Relaxed surfaces of NaHf2N3 (Fddd)

Miller indices refer to the conventional cell with roughly a = 6.5 Å, b = 9.2 Å, c = 19.6 Å. A slab's termination, or an adsorbate's site, needn't be the most stable one. Unless it was free, the lattice is the bulk crystal's, which may come from another functional.

A (010) slab (24 Hf, 36 N and 12 Na atoms), relaxed in r2SCAN:
72
Lattice="6.4922 0 0 -3.2461 9.6645 0 0 0 26.7148" pbc="T T F"
Na 5.675 0.845 7.285
Na -0.805 3.987 7.285
N 0.956 5.773 7.523
N 0.667 8.724 7.523
Hf 2.461 0.767 7.697
N 1.022 2.448 7.736
N 3.847 2.385 7.736
Hf 2.408 4.065 7.697
N 3.954 5.741 7.738
N -2.331 8.756 7.738
Hf -0.752 7.192 7.79
Hf 2.375 7.305 7.79
N 2.335 0.881 9.747
N 2.535 3.951 9.747
Hf 4.098 2.358 9.805
Hf 0.771 2.475 9.805
Hf 4.082 5.588 9.904
N -0.964 7.241 9.876
N 2.587 7.256 9.876
Hf -2.459 8.909 9.904
N 5.788 0.922 10.046
N -0.919 3.911 10.046
Na 0.815 5.633 9.952
Na 0.808 8.864 9.952
N 4.158 5.755 12.057
N -2.535 8.742 12.057
Na 2.435 0.835 12.184
Hf 5.675 0.803 12.212
Hf -0.806 4.029 12.212
Na 2.434 3.998 12.184
Hf 2.436 7.199 12.247
Hf -0.813 7.298 12.247
N 0.648 2.413 12.266
N 4.221 2.419 12.266
N 0.714 5.746 12.336
N 0.909 8.751 12.336
N 5.583 0.913 14.379
N -0.714 3.919 14.379
N 2.271 7.245 14.449
N -0.648 7.251 14.449
Hf 0.813 2.367 14.467
Hf 4.056 2.466 14.467
Hf 0.806 5.635 14.502
Na 4.058 5.667 14.531
Na -2.435 8.83 14.531
Hf 0.817 8.861 14.502
N 2.535 0.922 14.658
N 2.334 3.91 14.658
N 0.919 5.754 16.668
N 0.704 8.743 16.668
Hf 2.459 0.756 16.811
Na 5.684 0.801 16.763
N 0.964 2.424 16.838
N 3.905 2.408 16.838
Na -0.815 4.031 16.763
Hf 2.41 4.077 16.811
Hf -0.771 7.19 16.909
Hf 2.394 7.307 16.909
N 3.958 5.713 16.967
N -2.335 8.784 16.967
Hf 4.117 2.36 18.925
Hf 0.752 2.473 18.925
N 2.331 0.908 18.976
N 2.538 3.924 18.976
Hf 4.084 5.599 19.018
N -1.022 7.217 18.979
N 2.645 7.28 18.979
Hf -2.461 8.897 19.018
N 5.825 0.941 19.192
N -0.956 3.892 19.192
Na 0.805 5.677 19.43
Na 0.818 8.82 19.43

A (103) slab (40 Hf, 60 N and 20 Na atoms), relaxed in r2SCAN:
120
Lattice="9.1638 0 0 0 13.72 0 0 0 24.4501" pbc="T T F"
Na 8.038 5.702 7.319
Na 5.708 12.562 7.319
Na 3.493 1.1 7.382
Na 1.089 7.96 7.382
N 3.495 3.568 7.576
N 5.56 5.687 7.55
N 1.087 10.428 7.576
N 8.186 12.548 7.55
N 8.091 3.286 7.736
Hf 1.235 3.41 7.747
N 5.654 10.146 7.736
Hf 3.347 10.27 7.747
N 1.05 1.118 7.82
Hf 7.994 1.111 7.767
N 5.883 1.323 7.78
Hf 5.622 3.502 7.794
N 1.329 5.485 7.783
Hf 3.454 5.721 7.817
N 3.532 7.978 7.82
Hf 5.752 7.971 7.767
N 7.862 8.183 7.78
Hf 8.124 10.362 7.794
N 3.253 12.345 7.783
Hf 1.128 12.581 7.817
N 8.034 1.258 9.812
N 1.041 3.386 9.787
N 5.712 8.118 9.812
N 3.541 10.246 9.787
Hf 5.672 1.076 9.854
N 5.845 3.31 9.892
Hf 8.013 3.465 9.903
Hf 1.125 5.708 9.899
N 3.334 5.853 9.946
Hf 8.074 7.936 9.854
N 7.901 10.17 9.892
Hf 5.733 10.325 9.903
Hf 3.457 12.568 9.899
N 1.248 12.713 9.946
Hf 1.19 1.162 9.977
Na 3.435 3.392 9.972
Na 5.748 5.739 9.974
Hf 3.392 8.022 9.977
Na 1.147 10.252 9.972
Na 7.998 12.599 9.974
N 3.435 1.012 10.064
N 8.159 5.705 10.092
N 1.147 7.872 10.064
N 5.587 12.565 10.092
N 5.596 1.108 12.079
N 1.19 5.792 12.118
N 8.15 7.968 12.079
N 3.392 12.652 12.118
N 1.277 0.959 12.232
Hf 3.447 1.113 12.249
Na 8.024 1.102 12.192
Hf 5.717 3.391 12.201
N 7.887 3.545 12.218
Hf 3.393 5.645 12.198
N 3.305 7.819 12.232
Hf 1.135 7.973 12.249
Na 5.721 7.962 12.192
Hf 8.028 10.251 12.201
N 5.859 10.405 12.218
Hf 1.189 12.505 12.198
Na 1.139 3.402 12.258
N 5.772 5.572 12.332
Hf 7.975 5.719 12.252
Na 3.442 10.262 12.258
N 7.973 12.432 12.332
Hf 5.771 12.579 12.252
N 3.568 3.395 12.372
N 1.014 10.255 12.372
N 5.729 3.491 14.386
N 3.577 5.659 14.358
N 8.017 10.351 14.386
N 1.005 12.519 14.358
Hf 1.151 1.038 14.547
Na 5.729 1.112 14.479
Hf 7.974 3.342 14.473
N 7.916 5.511 14.504
Na 1.166 5.625 14.476
Hf 3.431 7.898 14.547
Na 8.017 7.972 14.479
Hf 5.772 10.202 14.473
N 5.83 12.371 14.504
Na 3.416 12.485 14.476
N 3.319 1.194 14.558
N 1.13 3.246 14.639
Hf 3.492 3.428 14.596
Hf 5.707 5.656 14.551
N 1.263 8.054 14.558
N 3.452 10.106 14.639
Hf 1.09 10.288 14.596
Hf 8.039 12.516 14.551
N 8.123 1.118 14.664
N 5.623 7.978 14.664
N 8.114 3.386 16.63
Hf 8.036 5.643 16.633
N 5.631 10.246 16.63
Hf 5.71 12.503 16.633
Hf 3.542 1.002 16.656
Hf 7.929 1.094 16.703
N 1.072 1.218 16.714
N 3.281 3.181 16.67
Hf 1.17 3.392 16.683
N 5.911 5.878 16.667
Hf 1.04 7.862 16.656
Hf 5.817 7.954 16.703
N 3.51 8.078 16.714
N 1.301 10.041 16.67
Hf 3.412 10.252 16.683
N 7.834 12.738 16.667
N 5.669 0.936 16.875
N 0.978 5.676 16.9
N 8.076 7.796 16.875
N 3.604 12.536 16.9
Na 5.671 3.404 17.068
Na 3.456 5.661 17.131
Na 8.075 10.264 17.068
Na 1.126 12.521 17.131
